Relaxed surfaces of VW2O6 (P42/mnm)

Miller indices refer to the conventional cell with roughly a = 4.8 Å, c = 8.6 Å. A slab's termination, or an adsorbate's site, needn't be the most stable one. Unless it was free, the lattice is the bulk crystal's, which may come from another functional.

A (110) slab (48 O, 8 V and 16 W atoms, net moment 3.6 μB), relaxed in r2SCAN with the first 30 atoms held:
72
Lattice="6.7397 0 0 0 8.5383 0 0 0 27.8147" pbc="T T F"
V 0 0 12.222
W 3.37 1.293 12.222
O 1.43 1.473 12.222
O 5.31 1.473 12.222
W 0 2.976 12.222
O 1.483 4.269 12.222
V 3.37 4.269 12.222
O 5.257 4.269 12.222
W 0 5.563 12.222
O 1.43 7.066 12.222
O 5.31 7.066 12.222
W 3.37 7.245 12.222
O 3.37 0 13.705
O 3.37 2.796 13.652
O 3.37 5.742 13.652
O 0 0 14.11
O 0 2.796 14.162
O 0 5.742 14.162
V 3.37 0 15.592
W 0 1.293 15.592
O 1.94 1.473 15.592
O 4.8 1.473 15.592
W 3.37 2.976 15.592
V 0 4.269 15.592
O 1.887 4.269 15.592
O 4.852 4.269 15.592
W 3.37 5.563 15.592
O 1.94 7.066 15.592
O 4.8 7.066 15.592
W 0 7.245 15.592
O 0 2.815 7.464
O 0 5.724 7.464
O 0 0 7.569
W 0 1.519 8.695
O 2.033 1.539 8.694
O 4.707 1.539 8.694
W 0 7.019 8.695
O 2.033 6.999 8.694
O 4.707 6.999 8.694
V 3.37 0 8.844
V 0 4.269 8.825
O 1.869 4.269 8.837
O 4.87 4.269 8.837
W 3.37 3.01 9.024
W 3.37 5.528 9.024
O 0 0 10.088
O 0 2.764 10.227
O 0 5.774 10.227
O 3.37 0 10.704
O 3.37 2.837 10.853
O 3.37 5.702 10.853
O 0 2.837 16.962
O 0 5.702 16.962
O 0 0 17.11
O 3.37 2.764 17.587
O 3.37 5.774 17.587
O 3.37 0 17.726
W 0 3.01 18.791
W 0 5.528 18.791
V 0 0 18.97
O 1.5 4.269 18.977
V 3.37 4.269 18.99
O 5.239 4.269 18.977
O 1.337 1.539 19.12
W 3.37 1.519 19.12
O 5.403 1.539 19.12
O 1.337 6.999 19.12
W 3.37 7.019 19.12
O 5.403 6.999 19.12
O 3.37 0 20.245
O 3.37 2.815 20.35
O 3.37 5.724 20.35

A (100) slab (36 O, 6 V and 12 W atoms), relaxed in r2SCAN with the first 22 atoms held:
54
Lattice="4.7657 0 0 0 8.5383 0 0 0 28.7509" pbc="T T F"
O 3.394 2.796 11.812
O 3.394 5.742 11.812
O 1.048 4.269 12.136
O 1.011 1.473 12.173
O 1.011 7.066 12.173
V 0 0 13.184
W 0 2.976 13.184
W 0 5.563 13.184
O 3.755 1.473 14.195
O 3.717 4.269 14.232
O 3.755 7.066 14.195
O 1.334 0 14.519
O 1.372 2.796 14.556
O 1.372 5.742 14.556
W 2.383 1.293 15.567
V 2.383 4.269 15.567
W 2.383 7.245 15.567
O 3.431 0 16.615
O 3.394 2.796 16.578
O 3.394 5.742 16.578
O 1.011 1.473 16.939
O 1.011 7.066 16.939
O 0.249 1.562 7.167
O 0.249 6.976 7.167
O 0.835 4.269 7.558
V 4.614 0 8.422
W 0.107 2.764 8.473
W 0.107 5.774 8.473
O 3.664 4.269 9.01
O 3.682 1.505 9.39
O 3.682 7.033 9.39
O 1.287 0 9.682
O 1.392 2.766 9.795
O 1.392 5.773 9.795
W 2.35 1.245 10.839
V 2.442 4.269 10.77
W 2.35 7.293 10.839
O 3.444 0 11.873
O 1.061 4.269 16.878
W 4.733 3.023 17.912
W 4.733 5.515 17.912
V 0.059 0 17.98
O 3.775 1.504 18.956
O 3.775 7.035 18.956
O 3.669 4.269 19.068
O 1.3 2.762 19.361
O 1.3 5.776 19.361
O 1.281 0 19.743
W 2.489 1.505 20.278
V 2.229 4.269 20.329
W 2.489 7.034 20.278
O 3.22 0 21.193
O 2.631 2.707 21.584
O 2.631 5.832 21.584

A (210) slab (72 O, 12 V and 24 W atoms, net moment 2 μB), relaxed in r2SCAN with the first 48 atoms held:
108
Lattice="8.5383 0 0 0 10.6564 0 0 0 28.3374" pbc="T T F"
O 0 1.534 11.633
O 2.796 1.518 11.682
O 5.742 1.518 11.682
V 0 8.525 11.973
W 2.976 8.525 11.973
W 5.563 8.525 11.973
O 0 4.859 12.314
O 2.796 4.876 12.264
O 5.742 4.876 12.264
O 1.473 9.882 12.426
O 4.269 9.932 12.442
O 7.066 9.882 12.426
W 1.293 1.066 13.039
V 4.269 1.066 13.039
W 7.245 1.066 13.039
O 4.269 2.856 13.636
O 1.473 2.906 13.653
O 7.066 2.906 13.653
O 0 7.928 13.764
O 2.796 7.912 13.814
O 5.742 7.912 13.814
V 0 4.263 14.105
W 2.976 4.263 14.105
W 5.563 4.263 14.105
O 0 0.597 14.446
O 2.796 0.613 14.396
O 5.742 0.613 14.396
O 1.473 5.619 14.557
O 7.066 5.619 14.557
O 4.269 5.669 14.574
W 1.293 7.459 15.17
V 4.269 7.459 15.17
W 7.245 7.459 15.17
O 4.269 9.25 15.767
O 1.473 9.3 15.784
O 7.066 9.3 15.784
O 2.796 3.649 15.945
O 5.742 3.649 15.945
O 0 3.666 15.895
V 0 0 16.236
W 2.976 0 16.236
W 5.563 0 16.236
O 2.796 7.007 16.527
O 5.742 7.007 16.527
O 0 6.991 16.577
O 1.473 1.357 16.688
O 4.269 1.407 16.705
O 7.066 1.357 16.688
O 2.657 9.168 7.535
O 5.882 9.168 7.535
O 0 10.018 7.594
W 1.508 9.786 8.734
W 7.03 9.786 8.734
V 4.269 9.441 8.789
O 4.269 0.768 9.038
O 1.551 0.969 9.145
O 6.987 0.969 9.145
O 2.781 5.822 9.68
O 5.758 5.822 9.68
V 0 2.237 9.85
O 0 5.677 9.804
O 0 9.014 9.803
W 3.061 2.095 9.946
W 5.478 2.095 9.946
O 4.269 3.611 10.119
O 2.746 9.189 10.135
O 5.792 9.189 10.135
O 1.56 3.469 10.182
O 6.978 3.469 10.182
W 1.521 5.373 10.863
V 4.269 5.35 10.934
W 7.017 5.373 10.863
O 4.269 7.111 11.523
O 1.471 7.201 11.55
O 7.067 7.201 11.55
W 1.244 3.189 17.311
V 4.269 3.194 17.251
W 7.294 3.189 17.311
O 4.269 4.912 18.136
O 1.522 5.051 18.075
O 7.016 5.051 18.075
O 2.793 10.016 18.129
O 5.745 10.016 18.129
W 3.016 6.422 18.242
W 5.522 6.422 18.242
O 0 9.907 18.222
V 0 6.343 18.351
O 2.773 2.741 18.627
O 5.766 2.741 18.627
O 0 2.74 18.822
O 4.269 7.82 18.9
O 1.544 7.547 18.962
O 6.994 7.547 18.962
W 1.518 9.45 19.547
W 7.02 9.45 19.547
V 4.269 9.635 19.5
O 1.505 0.718 20.109
O 7.033 0.718 20.109
O 4.269 0.887 20.433
W 2.757 2.197 20.384
W 5.781 2.197 20.384
V 0 1.972 20.541
O 0 9.106 20.617
O 2.797 9.166 20.76
O 5.741 9.166 20.76
O 4.269 3.249 20.888
O 1.543 2.915 21.474
O 6.996 2.915 21.474

A (211) slab (72 O, 12 V and 24 W atoms, net moment 3.2 μB), relaxed in r2SCAN with the first 46 atoms held:
108
Lattice="10.6564 0 0 -4.2626 8.8003 0 0 0 28.4372" pbc="T T F"
O 7.169 0.01 11.754
V 8.525 1.548 11.836
V 1.066 5.949 11.836
O -0.775 3.087 11.918
O 4.859 1.631 12.167
O -2.745 7.565 12.231
O 2.856 6.093 12.415
O 9.882 0.229 12.632
W 1.066 3.062 12.557
W 4.263 7.462 12.557
O 0.613 7.706 12.796
O 7.912 4.707 12.945
O 2.906 3.384 13.109
W 1.066 0.552 13.184
W 4.263 4.952 13.184
O 5.669 6.32 13.325
O 0.613 4.848 13.509
O 7.928 1.982 13.573
O 2.906 0.526 13.822
V 4.263 2.065 13.904
V 7.459 6.465 13.904
O 5.619 3.603 13.986
O 0.597 2.147 14.235
O 3.649 8.081 14.299
O -1.407 6.609 14.483
W 7.459 3.578 14.625
W 0 7.978 14.625
O 5.619 0.745 14.7
O -3.649 8.222 14.864
O 3.649 5.223 15.013
O -1.357 3.9 15.177
W 7.459 1.068 15.251
W 0 5.468 15.251
O 1.407 6.836 15.393
O 3.666 2.498 15.641
O 7.007 5.364 15.577
O 9.3 1.042 15.89
V 0 2.581 15.972
V 3.197 6.981 15.972
O 1.357 4.119 16.054
O 6.991 2.663 16.303
O -0.613 8.598 16.367
O 4.987 7.125 16.551
W 3.197 4.094 16.693
W 6.394 8.494 16.693
O 1.357 1.261 16.767
O 8.101 1.978 7.443
O 1.325 7.736 7.358
O 10.438 0.424 7.509
V 6.713 0.535 7.735
O 1.396 4.999 7.681
O 5.767 6.534 8.263
O 3.597 7.915 8.429
W 9.572 1.978 8.454
W 2.154 6.565 8.526
O 0.869 2.487 8.678
O 3.557 5.246 8.937
O 5.764 3.757 8.977
W 5.517 8.237 8.976
W 2.08 3.964 9.161
O 5.866 0.987 9.34
O -1.529 3.692 9.457
O 3.459 2.616 9.606
V 5.413 5.325 9.578
V 2.153 1.092 9.709
O -3.327 8.266 9.668
O 9.231 1.051 10.082
O 1.472 7.062 10.155
O 7.15 5.595 10.283
O -0.795 8.466 10.397
W 5.36 2.54 10.489
W -2.151 6.947 10.623
O 4.919 7.119 10.729
O 1.472 4.221 10.866
W 5.332 0.095 11.079
O 7.18 2.83 11.085
W -2.119 4.407 11.077
O -0.696 5.79 11.191
O 4.846 4.333 11.397
O 1.545 1.474 11.468
O 2.777 8.704 16.918
O -0.659 5.715 17.119
O 5.033 4.443 17.258
W 3.085 1.605 17.396
W 6.399 6.021 17.36
O -2.806 7.391 17.434
O 2.802 5.896 17.642
O 5.033 1.556 18.002
O -0.622 2.951 17.971
V 6.328 3.105 17.997
O 7.664 4.606 18.122
V -0.912 7.602 18.132
O 9.927 0.291 18.38
O 2.84 3.197 18.418
W 6.243 0.15 18.575
O 2.768 0.484 18.834
W -1.216 4.913 18.853
O 7.447 1.705 19.053
O 5.797 6.373 19.063
W 1.887 6.471 19.114
W 9.319 1.899 19.399
O 0.651 5.104 19.392
O -1.649 6.423 19.648
O 0.618 7.943 19.556
O 3.219 7.856 19.716
V 5.176 7.953 19.932
O -1.56 3.637 20.188
O 9.845 0.953 20.822
